Relaxed structures: In0.25Ga0.75Sb/InP0.3125Sb0.6875 on In0.75Al0.25Sb(001)

Each layer is strained to the substrate's lattice, and an alloy is one quasirandom cell.

Bulk In0.25Ga0.75Sb, strained in its (001) plane (12 Ga, 4 In and 16 Sb atoms), relaxed in r2SCAN+rVV10:
32
Lattice="9.1019 0 0 0 9.1019 0 0 0 11.9986" pbc="T T T"
Ga 4.599 4.565 0.723
Ga 9.049 4.569 0.721
Ga 4.611 9.086 0.727
In 9.056 9.084 0.729
Sb 2.272 4.55 2.088
Sb 2.375 0.001 2.164
Sb 6.823 4.568 2.276
Sb 6.741 9.092 2.351
In 2.289 2.295 3.77
Ga 6.806 2.293 3.785
In 2.289 6.807 3.768
Ga 6.807 6.813 3.779
Sb 9.013 2.275 5.322
Sb 4.649 6.814 5.327
Sb 8.999 6.828 5.298
Sb 4.634 2.287 5.351
Ga 4.596 4.565 6.775
Ga 9.05 4.566 6.767
Ga 4.598 9.086 6.782
Ga 9.052 9.087 6.774
Sb 2.284 4.635 8.148
Sb 2.272 9.014 8.176
Sb 6.827 0 8.301
Sb 6.811 4.551 8.274
In 2.293 2.289 9.727
Ga 6.812 2.292 9.734
Ga 2.292 6.808 9.713
Ga 6.816 6.81 9.73
Sb 9.001 2.365 11.228
Sb 9.094 6.739 11.151
Sb 4.569 6.825 11.222
Sb 4.656 2.274 11.298

Bulk InP0.3125Sb0.6875, strained in its (001) plane (16 In, 5 P and 11 Sb atoms), relaxed in r2SCAN+rVV10:
32
Lattice="9.1019 0 0 0 9.1019 0 0 0 12.3809" pbc="T T T"
In 0.007 4.565 0.811
In 4.367 0.003 0.942
In 4.543 4.546 0.86
In 0.168 9.083 0.905
Sb 6.852 4.571 2.449
Sb 6.843 9.086 2.418
Sb 2.25 4.559 2.46
P 2.243 9.074 2.461
In 2.147 2.134 3.9
In 6.996 2.28 4.036
In 2.255 6.944 3.988
In 6.838 6.825 4.119
P 0.065 2.271 5.441
Sb 4.527 2.271 5.415
P 0.041 6.834 5.415
P 4.504 6.823 5.389
In 0.024 9.091 6.747
In 0.136 4.572 6.812
In 4.542 8.947 6.836
In 4.402 4.694 6.895
P 2.252 4.585 8.354
Sb 6.836 4.579 8.387
Sb 2.261 9.089 8.421
Sb 6.852 9.078 8.393
In 2.276 2.446 9.849
In 2.255 6.674 9.887
In 6.817 2.263 10.017
In 6.838 6.843 10.065
Sb 0.053 2.267 11.592
Sb 4.489 2.271 11.605
Sb 0.057 6.835 11.605
Sb 4.489 6.831 11.617

A superlattice of the two layers (17 Ga, 31 In, 9 P and 39 Sb atoms), relaxed in r2SCAN:
96
Lattice="9.1019 0 0 0 9.1019 0 0 0 36.5817" pbc="T T T"
Ga 9.098 4.57 0.581
Ga 4.561 4.729 0.707
In 9.067 9.092 0.664
Ga 4.598 8.926 0.758
Sb 2.25 4.591 2.055
Sb 6.852 4.577 2.165
Sb 2.353 9.065 2.152
Sb 6.762 9.075 2.309
In 2.296 2.302 3.694
Ga 6.807 2.305 3.705
Ga 6.851 6.793 3.722
In 2.245 6.802 3.78
Sb 4.639 2.289 5.288
Sb 9.016 2.279 5.258
Sb 4.663 6.807 5.261
Sb 8.983 6.819 5.315
Ga 9.048 0 6.745
Ga 9.048 4.547 6.746
Ga 4.603 4.564 6.726
Ga 4.605 9.082 6.73
Sb 2.29 4.625 8.113
Sb 2.277 9.018 8.144
Sb 6.808 4.542 8.245
Sb 6.824 0.006 8.271
In 2.293 2.291 9.711
Ga 6.807 2.293 9.715
Ga 2.291 6.799 9.68
Ga 6.815 6.807 9.7
Sb 9.089 6.734 11.132
Sb 8.994 2.368 11.219
Sb 4.57 6.817 11.197
Sb 4.658 2.278 11.281
Ga 4.608 4.562 12.72
Ga 9.031 4.573 12.728
Ga 4.608 9.084 12.692
In 9.054 9.078 12.716
Sb 2.384 0.006 14.136
Sb 2.275 4.545 14.07
Sb 6.808 4.57 14.322
Sb 6.725 9.083 14.327
In 2.324 6.809 15.733
Ga 6.793 2.249 15.806
In 2.289 2.293 15.76
Ga 6.774 6.851 15.823
Sb 9.037 6.879 17.24
Sb 9.021 2.226 17.311
Sb 4.613 2.253 17.37
Sb 4.61 6.841 17.392
In 9.068 4.591 18.84
In 4.581 4.538 18.995
In 0.094 9.058 19.034
In 4.43 0.004 19.107
Sb 2.221 4.564 20.504
P 2.23 9.069 20.54
Sb 6.881 4.579 20.589
Sb 6.848 9.081 20.634
In 2.134 2.142 21.983
In 2.248 6.935 22.087
In 7.011 2.302 22.199
In 6.841 6.808 22.293
Sb 4.509 2.284 23.53
P 4.488 6.815 23.527
P 0.085 2.278 23.582
P 0.056 6.827 23.561
In 0.033 9.092 24.889
In 0.146 4.572 24.97
In 4.395 4.691 25.044
In 4.529 8.956 24.963
P 2.255 4.585 26.516
Sb 6.836 4.579 26.543
Sb 6.849 9.082 26.526
Sb 2.261 9.093 26.573
In 2.274 2.448 28.011
In 2.256 6.678 28.042
In 6.827 2.258 28.177
In 6.845 6.853 28.218
Sb 0.061 2.274 29.77
Sb 4.488 2.259 29.76
Sb 0.065 6.832 29.774
Sb 4.488 6.844 29.769
In 4.54 4.548 31.371
In 0.014 4.569 31.389
In 4.35 0.003 31.499
In 0.196 9.083 31.459
Sb 6.848 9.084 32.929
Sb 2.282 4.561 33.025
Sb 6.824 4.575 32.982
P 2.246 9.081 33.064
In 2.17 2.157 34.514
In 6.964 2.269 34.548
In 6.824 6.84 34.638
In 2.277 6.927 34.591
Sb 4.568 2.243 36.047
P 0.011 2.354 35.969
P 9.098 6.751 35.953
P 4.561 6.859 36.016
